Relaxed surfaces of CeRhAsN (P4/nmm)

Miller indices refer to the conventional cell with roughly a = 4.0 Å, c = 8.3 Å. A slab's termination, or an adsorbate's site, needn't be the most stable one. Unless it was free, the lattice is the bulk crystal's, which may come from another functional.

A (001) slab (4 As, 4 Ce, 4 N and 4 Rh atoms), relaxed in r2SCAN with the first 7 atoms held:
16
Lattice="4.0242 0 0 0 4.0242 0 0 0 30.7665" pbc="T T F"
Ce 3.018 3.018 12.321
N 3.018 1.006 13.407
N 1.006 3.018 13.407
Ce 1.006 1.006 14.493
As 3.018 3.018 16.274
Rh 3.018 1.006 17.649
Rh 1.006 3.018 17.649
As 3.018 3.018 7.79
Rh 3.018 1.006 9.148
Rh 1.006 3.018 9.148
As 1.006 1.006 10.505
As 1.006 1.006 19.033
Ce 3.018 3.018 20.68
N 3.018 1.006 21.891
N 1.006 3.018 21.891
Ce 1.006 1.006 22.827

A (102) slab (8 As, 8 Ce, 8 N and 8 Rh atoms), relaxed in r2SCAN:
32
Lattice="4.0242 0 0 0 11.6939 0 0 0 25.798" pbc="T T F"
N 1.006 3.798 7.902
Rh 1.006 9.685 8.097
As 1.006 7.313 8.302
Ce 3.018 4.541 8.542
Ce 1.006 1.654 8.611
As 3.018 10.684 8.704
N 3.018 2.439 9.268
Rh 3.018 8.213 9.288
Rh 1.006 6.818 10.715
N 1.006 1.076 10.771
As 1.006 4.458 11.219
Ce 1.006 10.556 11.391
Ce 3.018 1.813 11.542
As 3.018 7.823 11.631
Rh 3.018 5.446 12.166
N 3.018 11.354 12.212
Rh 1.006 4.094 13.632
N 1.006 9.879 13.586
As 1.006 1.717 14.167
Ce 1.006 7.727 14.256
Ce 3.018 10.677 14.407
As 3.018 5.082 14.579
N 3.018 8.464 15.027
Rh 3.018 2.721 15.083
Rh 1.006 1.327 16.51
N 1.006 7.1 16.53
As 1.006 10.549 17.094
Ce 3.018 7.886 17.187
Ce 1.006 4.998 17.256
As 3.018 2.227 17.496
Rh 3.018 11.549 17.701
N 3.018 5.741 17.896

A (101) slab (6 As, 6 Ce, 6 N and 6 Rh atoms), relaxed in r2SCAN:
24
Lattice="4.0242 0 0 0 9.3897 0 0 0 25.8483" pbc="T T F"
As 1.006 6.189 7.83
N 1.006 2.632 8.446
Rh 3.018 7.163 8.556
Ce 3.018 3.549 8.813
Ce 1.006 0.76 9.669
N 3.018 1.706 10.132
Rh 1.006 6.386 10.299
As 3.018 7.619 10.859
As 1.006 4.265 11.418
N 1.006 0.811 11.976
Rh 3.018 5.484 12.035
Ce 3.018 1.784 12.462
Ce 1.006 8.372 13.386
Rh 1.006 4.672 13.814
N 3.018 9.345 13.872
As 3.018 5.891 14.431
As 1.006 2.537 14.99
Rh 3.018 3.77 15.549
N 1.006 8.45 15.716
Ce 3.018 0.007 16.179
Ce 1.006 6.607 17.035
Rh 1.006 2.993 17.292
N 3.018 7.524 17.402
As 3.018 3.967 18.018

A (216) slab (20 As, 20 Ce, 20 N and 20 Rh atoms), relaxed in r2SCAN:
80
Lattice="8.9983 0 0 -3.5993 13.732 0 0 0 26.1424" pbc="T T F"
As -0.374 8.838 7.932
N -3.203 13.529 7.912
Ce 1.338 1.871 8.137
Rh -1.197 6.619 8.137
As 0.617 5.131 8.176
Ce -1.553 12.282 8.32
N 2.976 0.402 8.389
Rh 1.4 7.342 8.607
As 4.925 10.302 8.933
N 6.006 1.281 8.958
Rh 4.055 8.088 9.141
Ce 6.817 3.358 9.234
As 5.801 6.523 9.35
Ce 4.035 13.656 9.282
N -0.403 1.95 9.503
Rh -2.242 8.818 9.514
N 2.299 2.649 9.971
As 1.339 11.842 10.023
Rh 0.456 9.593 10.072
Ce 4.144 1.244 10.187
Ce 3.14 4.766 10.31
N 4.973 3.393 10.503
Rh 3.138 10.334 10.579
As 2.259 8.041 10.659
Rh 5.834 10.975 11.117
N 7.674 4.056 11.172
As -2.259 13.23 11.158
Ce -0.452 6.171 11.352
Ce 0.5 2.708 11.476
As -1.359 9.429 11.65
N 1.363 4.778 11.71
Rh -0.455 11.7 11.686
N 4.041 5.496 12.243
Rh 2.239 12.4 12.237
As 6.747 0.917 12.271
Ce 5.845 4.139 12.542
Ce 4.964 7.576 12.452
N 6.753 6.208 12.802
As 4.033 10.836 12.757
Rh 4.947 13.088 12.788
N 0.445 6.948 13.341
Rh 2.252 0.067 13.354
As 3.166 2.32 13.385
Ce 1.354 9.016 13.6
Ce 2.235 5.58 13.691
Rh 4.96 0.756 13.905
N 3.158 7.66 13.899
As 0.451 12.239 13.871
N 5.836 8.377 14.433
Rh 7.654 1.455 14.457
As -0.44 3.726 14.492
Ce -2.3 10.448 14.667
Ce -1.348 6.985 14.79
Rh 1.364 2.181 15.026
N -0.475 9.099 14.97
As -3.14 13.658 14.985
As 4.939 5.114 15.484
Rh 4.06 2.822 15.564
N 2.225 9.763 15.64
Ce 4.059 8.389 15.833
Ce 3.055 11.911 15.955
As 5.86 1.314 16.119
Rh 6.742 3.562 16.07
N 4.9 10.507 16.172
Rh 0.443 4.337 16.628
N -1.396 11.205 16.639
As 1.398 6.632 16.793
Ce 0.382 9.798 16.909
Ce -0.436 13.232 16.86
Rh 3.144 5.067 17.001
As 2.274 2.854 17.209
N 1.193 11.874 17.185
Rh 5.799 5.814 17.535
Ce 8.751 0.874 17.823
N 4.223 12.753 17.754
Rh -0.603 6.536 18.005
As 6.582 8.024 17.967
Ce 5.861 11.284 18.005
As 7.572 4.317 18.211
N -2.196 13.358 18.231

A (107) slab (18 As, 18 Ce, 18 N and 18 Rh atoms), relaxed in r2SCAN with the first 40 atoms held:
72
Lattice="4.0242 0 0 0 29.4189 0 0 0 29.5411" pbc="T T F"
N 3.018 6.56 12.008
Rh 1.006 21.269 12.008
Ce 1.006 2.393 12.128
As 3.018 25.519 12.164
As 1.006 15.093 12.432
Ce 3.018 8.799 12.467
N 1.006 4.633 12.588
Rh 3.018 19.342 12.588
N 3.018 2.706 13.168
Rh 1.006 17.416 13.168
As 3.018 21.666 13.324
Ce 1.006 27.959 13.289
Ce 3.018 4.946 13.628
As 1.006 11.239 13.592
N 1.006 0.78 13.749
Rh 3.018 15.489 13.749
Rh 1.006 13.563 14.329
N 3.018 28.272 14.329
Ce 1.006 24.106 14.449
As 3.018 17.812 14.485
Ce 3.018 1.093 14.788
As 1.006 7.386 14.753
Rh 3.018 11.636 14.909
N 1.006 26.345 14.909
Rh 1.006 9.709 15.489
N 3.018 24.419 15.489
As 3.018 13.959 15.645
Ce 1.006 20.252 15.61
As 1.006 3.533 15.913
Ce 3.018 26.659 15.949
Rh 3.018 7.783 16.069
N 1.006 22.492 16.069
Rh 1.006 5.856 16.65
N 3.018 20.566 16.65
As 3.018 10.106 16.806
Ce 1.006 16.399 16.77
Ce 3.018 22.805 17.109
As 1.006 29.099 17.074
Rh 3.018 3.93 17.23
N 1.006 18.639 17.23
As 1.006 1.089 7.926
Rh 1.006 3.288 8.793
As 1.006 26.603 8.962
Rh 3.018 1.439 9.232
Rh 1.006 28.899 9.737
As 3.018 3.888 9.798
As 1.006 22.799 10.139
Rh 3.018 26.986 10.253
Rh 1.006 25.099 10.87
Ce 1.006 6.24 11.038
As 3.018 29.285 11.022
As 1.006 18.953 11.292
N 1.006 8.46 11.548
Rh 3.018 23.193 11.451
Rh 1.006 2.053 17.794
Ce 1.006 12.476 17.865
N 3.018 16.738 17.923
As 3.018 6.237 17.972
Rh 3.018 0.167 18.13
Ce 3.018 18.945 18.198
N 1.006 14.765 18.448
Ce 1.006 8.574 19
N 3.018 12.818 19.019
As 3.018 2.328 19.099
Ce 3.018 15.015 19.363
N 1.006 10.858 19.562
Ce 1.006 4.688 20.112
N 3.018 8.909 20.168
Ce 3.018 11.105 20.472
N 1.006 6.92 20.676
N 3.018 5.027 21.124
Ce 3.018 7.119 21.579

A (103) slab (10 As, 10 Ce, 10 N and 10 Rh atoms), relaxed in r2SCAN with the first 13 atoms held:
40
Lattice="4.0242 0 0 0 14.7552 0 0 0 27.1486" pbc="T T F"
Rh 3.018 0.762 12.417
As 3.018 3.199 12.386
N 1.006 8.14 12.417
Ce 1.006 5.869 12.686
Ce 3.018 8.764 13.306
N 3.018 6.493 13.574
As 1.006 11.434 13.606
Rh 1.006 13.871 13.574
N 1.006 4.847 14.731
Rh 3.018 12.225 14.731
As 3.018 14.662 14.699
Ce 1.006 2.577 14.999
Ce 3.018 5.472 15.62
N 1.006 0.137 7.936
Ce 1.006 12.745 8.139
Ce 3.018 0.758 8.791
N 3.018 13.209 8.917
As 1.006 3.358 9.033
Rh 1.006 5.718 9.226
As 3.018 6.639 9.905
N 1.006 11.413 9.948
Rh 3.018 4.063 10.162
Ce 1.006 9.099 10.433
Ce 3.018 12.052 10.988
N 3.018 9.8 11.226
Rh 1.006 2.391 11.288
As 1.006 14.712 11.284
N 3.018 3.164 15.866
As 1.006 8.205 15.875
Rh 1.006 10.643 15.894
Rh 3.018 8.974 16.974
As 3.018 11.39 17.031
N 1.006 1.538 17.073
Ce 1.006 14.091 17.344
Ce 3.018 2.183 17.879
Rh 1.006 7.277 18.067
N 3.018 14.687 18.118
As 1.006 4.77 18.298
Rh 3.018 5.656 19.052
As 3.018 8.014 19.2

A (104) slab (12 As, 12 Ce, 12 N and 12 Rh atoms), relaxed in r2SCAN:
48
Lattice="4.0242 0 0 0 18.1954 0 0 0 26.4561" pbc="T T F"
As 1.006 2.51 7.9
Ce 1.006 11.87 8.161
N 1.006 14.027 8.224
Rh 1.006 4.833 8.365
N 3.018 12.241 8.981
Rh 3.018 3.091 9.111
Ce 3.018 14.531 9.143
As 3.018 5.623 9.21
As 1.006 17.07 9.667
N 1.006 10.36 9.816
Rh 1.006 1.265 9.986
Ce 1.006 8.024 10.045
N 3.018 8.618 10.901
Ce 3.018 10.876 10.926
Rh 3.018 17.664 10.889
As 3.018 1.897 11.168
As 1.006 13.469 11.524
Ce 1.006 4.565 11.787
Rh 1.006 15.895 11.816
N 1.006 6.861 11.906
Rh 3.018 14.124 12.747
N 3.018 5.065 12.801
Ce 3.018 7.331 12.874
As 3.018 16.539 13.043
As 1.006 9.962 13.414
Ce 1.006 0.975 13.582
N 1.006 3.241 13.655
Rh 1.006 12.378 13.71
N 3.018 1.446 14.55
Rh 3.018 10.607 14.64
Ce 3.018 3.741 14.669
As 3.018 13.033 14.932
As 1.006 6.409 15.289
Ce 1.006 15.626 15.53
Rh 1.006 8.838 15.567
N 1.006 17.884 15.555
Ce 3.018 0.283 16.412
Rh 3.018 7.041 16.47
N 3.018 16.142 16.64
As 3.018 9.432 16.79
As 1.006 2.683 17.246
Rh 1.006 5.216 17.345
Ce 1.006 11.971 17.313
N 1.006 14.261 17.475
Rh 3.018 3.474 18.091
N 3.018 12.475 18.232
Ce 3.018 14.632 18.296
As 3.018 5.796 18.556

A (105) slab (14 As, 14 Ce, 14 N and 14 Rh atoms), relaxed in r2SCAN with the first 25 atoms held:
56
Lattice="4.0242 0 0 0 21.8361 0 0 0 28.7918" pbc="T T F"
Ce 1.006 3.595 11.965
N 1.006 5.871 12.184
Rh 3.018 16.789 12.184
As 1.006 12.547 12.48
As 3.018 19.177 12.669
N 3.018 4.017 12.966
Rh 1.006 14.935 12.966
Ce 3.018 6.293 13.185
Ce 1.006 21.723 13.528
N 1.006 2.163 13.747
Rh 3.018 13.081 13.747
As 1.006 8.839 14.044
As 3.018 15.469 14.233
N 3.018 0.309 14.529
Rh 1.006 11.227 14.529
Ce 3.018 2.585 14.748
Ce 1.006 18.015 15.092
Rh 3.018 9.373 15.311
N 1.006 20.291 15.311
As 1.006 5.131 15.607
As 3.018 11.761 15.796
Rh 1.006 7.519 16.093
N 3.018 18.437 16.093
Ce 3.018 20.713 16.312
Ce 1.006 14.307 16.655
As 1.006 1.848 7.924
Rh 1.006 4.127 8.549
Rh 3.018 2.337 9.185
As 1.006 19.918 9.368
As 3.018 4.833 9.482
Rh 1.006 0.446 9.898
Ce 1.006 7.282 10.449
Rh 3.018 20.435 10.613
N 1.006 9.533 10.705
As 1.006 16.258 10.936
As 3.018 0.966 11.134
N 3.018 7.739 11.38
Rh 1.006 18.623 11.422
Ce 3.018 9.95 11.591
Rh 3.018 5.67 16.848
N 1.006 16.619 16.988
As 1.006 1.19 17.34
As 3.018 8.041 17.367
Rh 1.006 3.791 17.587
N 3.018 14.752 17.76
Ce 3.018 16.979 17.831
Ce 1.006 10.484 18.141
Rh 3.018 1.975 18.163
N 1.006 12.827 18.474
As 3.018 4.238 18.842
N 3.018 10.934 19.272
Ce 3.018 13.153 19.359
Ce 1.006 6.698 19.626
N 1.006 8.985 19.964
N 3.018 7.139 20.599
Ce 3.018 9.267 20.838

A (106) slab (16 As, 16 Ce, 16 N and 16 Rh atoms), relaxed in r2SCAN with the first 32 atoms held:
64
Lattice="4.0242 0 0 0 25.592 0 0 0 29.2408" pbc="T T F"
Ce 1.006 2.909 12.065
Ce 3.018 9.324 12.113
N 1.006 5.168 12.422
Rh 1.006 17.964 12.422
As 3.018 22.216 12.386
N 3.018 3.269 13.089
As 1.006 11.813 13.126
Rh 3.018 16.065 13.089
Ce 3.018 5.528 13.447
Ce 1.006 24.705 13.399
As 3.018 18.419 13.72
N 1.006 1.371 13.756
Rh 1.006 14.167 13.756
Rh 3.018 12.269 14.423
N 3.018 25.065 14.423
As 1.006 8.016 14.46
Ce 1.006 20.908 14.733
Ce 3.018 1.731 14.781
Rh 1.006 10.37 15.09
As 3.018 14.623 15.054
N 1.006 23.166 15.09
As 1.006 4.22 15.794
Rh 3.018 8.472 15.757
N 3.018 21.268 15.757
Ce 1.006 17.111 16.067
Ce 3.018 23.526 16.115
Rh 1.006 6.574 16.424
As 3.018 10.826 16.388
N 1.006 19.37 16.424
As 1.006 0.423 17.128
Rh 3.018 4.675 17.091
N 3.018 17.471 17.091
As 1.006 1.428 7.933
Rh 1.006 3.663 8.699
As 1.006 23.16 9.138
Rh 3.018 1.836 9.222
As 3.018 4.314 9.671
Rh 1.006 25.489 9.81
Rh 3.018 23.599 10.412
As 1.006 19.41 10.486
Ce 1.006 6.721 10.803
As 3.018 0.338 11.076
Rh 1.006 21.74 11.11
N 1.006 8.952 11.201
N 3.018 7.11 11.757
As 1.006 15.62 11.811
Rh 3.018 19.861 11.778
Ce 1.006 13.248 17.345
Ce 3.018 19.69 17.358
Rh 1.006 2.827 17.741
As 3.018 7.014 17.729
N 1.006 15.568 17.827
Rh 3.018 0.958 18.161
N 3.018 13.649 18.486
Ce 1.006 9.395 18.649
Ce 3.018 15.864 18.711
As 3.018 3.16 19.032
N 1.006 11.707 19.108
N 3.018 9.785 19.799
Ce 1.006 5.565 19.938
Ce 3.018 11.992 20.007
N 1.006 7.82 20.398
N 3.018 5.95 20.934
Ce 3.018 8.06 21.292

A (201) slab (12 As, 12 Ce, 12 N and 12 Rh atoms), relaxed in r2SCAN:
48
Lattice="4.0242 0 0 0 17.4379 0 0 0 27.9613" pbc="T T F"
As 1.006 6.85 7.815
Rh 3.018 7.902 8.377
Ce 1.006 10.789 8.873
N 3.018 11.668 8.982
N 1.006 3.541 9.152
Ce 3.018 4.524 9.316
As 1.006 14.96 9.69
Rh 3.018 16.103 10.146
Rh 1.006 7.512 10.234
As 3.018 8.814 10.547
Ce 1.006 1.983 10.739
N 1.006 11.582 10.925
N 3.018 2.994 10.994
Ce 3.018 12.681 11.034
As 1.006 5.693 11.791
Rh 1.006 15.811 12.016
Rh 3.018 7.003 12.141
As 3.018 17.143 12.264
Ce 1.006 10.183 12.769
N 1.006 2.495 12.98
N 3.018 11.251 12.969
Ce 3.018 3.553 13.258
As 1.006 14.016 13.59
Rh 3.018 15.354 13.918
Rh 1.006 6.624 14.043
As 3.018 7.962 14.372
Ce 1.006 0.987 14.703
N 3.018 2.045 14.981
N 1.006 10.727 14.993
Ce 3.018 11.795 15.192
As 1.006 4.835 15.697
Rh 1.006 14.975 15.82
Rh 3.018 6.167 15.945
As 3.018 16.285 16.17
Ce 1.006 9.297 16.927
N 1.006 1.546 16.968
N 3.018 10.396 17.036
Ce 3.018 2.557 17.222
As 1.006 13.164 17.415
Rh 3.018 14.466 17.727
Rh 1.006 5.875 17.816
As 3.018 7.018 18.271
Ce 1.006 0.016 18.645
N 3.018 0.999 18.81
N 1.006 10.31 18.98
Ce 3.018 11.189 19.089
Rh 1.006 14.076 19.585
As 3.018 15.127 20.146

A (214) slab (16 As, 16 Ce, 16 N and 16 Rh atoms), relaxed in r2SCAN:
64
Lattice="8.9983 0 0 3.5993 11.1262 0 0 0 25.8717" pbc="T T F"
N 11.222 7.498 7.889
As 2.378 0.453 8.03
Rh 9.568 1.894 8.094
Ce 3.849 6.225 8.063
As 1.396 4.104 8.308
N 4.788 7.989 8.519
Ce 3.192 9.537 8.52
Rh 3.201 2.559 8.66
As 7.555 1.534 9.237
Rh 5.847 3.151 9.329
Ce 9.47 7.363 9.28
N 7.804 8.688 9.286
As 6.752 5.339 9.614
N 10.39 9.326 9.842
Rh 8.55 3.743 9.88
Ce 8.534 10.72 9.866
Ce 5.93 8.459 10.439
N 4.07 9.876 10.525
Rh 2.253 4.371 10.582
As 4.074 2.744 10.823
As 3.127 6.591 11.026
Ce 1.355 0.754 11.169
Rh 4.942 5.008 11.228
N 6.759 10.472 11.241
Rh 7.643 5.536 11.899
Ce 11.262 9.685 11.948
N 9.447 11.069 11.922
As 9.434 3.901 12.099
As 8.553 7.729 12.404
Ce 6.76 1.945 12.545
N 8.554 0.534 12.592
Rh 10.347 6.098 12.603
N 2.243 1.148 13.279
Rh 4.051 6.71 13.269
Ce 7.637 10.863 13.327
As 5.844 5.079 13.467
As 4.963 8.907 13.772
Ce 3.135 3.123 13.924
N 4.951 1.739 13.95
Rh 6.755 7.273 13.973
N 7.638 2.336 14.63
Rh 9.455 7.8 14.644
Ce 0.445 0.928 14.702
As 2.272 6.217 14.846
As 10.324 10.064 15.049
N 1.329 2.932 15.347
Rh 3.146 8.437 15.29
Ce 8.467 4.349 15.433
Ce 5.863 2.088 16.006
N 4.007 3.482 16.03
Rh 5.847 9.065 15.992
As 7.646 7.47 16.257
Rh 8.55 9.657 16.543
As 3.242 0.148 16.634
N 6.593 4.121 16.585
Ce 4.928 5.445 16.592
Rh 11.197 10.249 17.212
Ce 2.207 3.271 17.352
N 9.609 4.819 17.353
As 4.003 8.704 17.564
As 8.419 1.228 17.842
Ce 10.549 6.583 17.809
Rh 4.829 10.914 17.778
N 3.176 5.31 17.982

A (223) slab (16 As, 16 Ce, 16 N and 16 Rh atoms), relaxed in r2SCAN with the first 26 atoms held:
64
Lattice="5.691 0 0 2.8455 18.9937 0 0 0 25.7826" pbc="T T F"
Rh 4.268 15.157 10.985
Rh 7.114 15.157 10.985
Ce 2.846 18.616 11.132
As 5.691 6.889 11.603
N 4.268 10.089 11.62
N 7.114 10.089 11.62
As 5.691 13.289 11.638
Ce 2.846 1.562 12.108
Rh 1.423 5.021 12.256
Rh 4.268 5.021 12.256
Ce 2.846 8.479 12.403
As 5.691 3.153 12.909
As 2.846 15.746 12.874
N 4.268 18.946 12.891
N 7.114 18.946 12.891
Ce 5.691 10.42 13.379
Rh 4.268 13.878 13.527
Rh 7.114 13.878 13.527
Ce 5.691 17.337 13.674
As 2.846 5.61 14.145
N 1.423 8.81 14.162
N 4.268 8.81 14.162
As 2.846 12.01 14.18
Ce 5.691 0.283 14.65
Rh 1.423 3.742 14.798
Rh 4.268 3.742 14.798
As 2.846 18.463 7.727
Ce 5.691 13.008 8.617
Rh 4.223 16.754 8.646
Rh 7.159 16.754 8.646
Ce 2.846 0.595 8.707
As 2.846 8.079 9.008
As 2.846 14.791 9.034
N 4.379 11.545 9.159
N 7.003 11.545 9.159
Rh 1.437 6.4 9.812
Rh 4.254 6.4 9.812
Ce 5.691 2.976 9.915
Ce 5.691 9.819 9.87
N 1.431 1.339 10.245
N 4.26 1.339 10.245
As 2.846 4.529 10.281
As 5.691 17.071 10.456
Ce 2.846 11.719 10.789
Ce 5.691 7.187 15
As 2.846 1.839 15.439
As 5.691 14.364 15.499
N 4.283 17.591 15.51
N 7.099 17.591 15.51
Ce 2.846 9.096 15.913
Ce 2.846 15.887 15.939
Rh 4.285 12.493 15.964
Rh 7.097 12.493 15.964
N 1.533 7.383 16.629
N 4.158 7.383 16.629
As 5.691 4.238 16.738
As 5.691 10.816 16.774
Rh 1.42 2.38 17.229
Rh 4.271 2.38 17.229
Ce 2.846 5.923 17.183
Ce 5.691 17.98 17.165
As 5.691 0.747 18.058
N 3.431 16.664 18.237
N 7.951 16.664 18.237
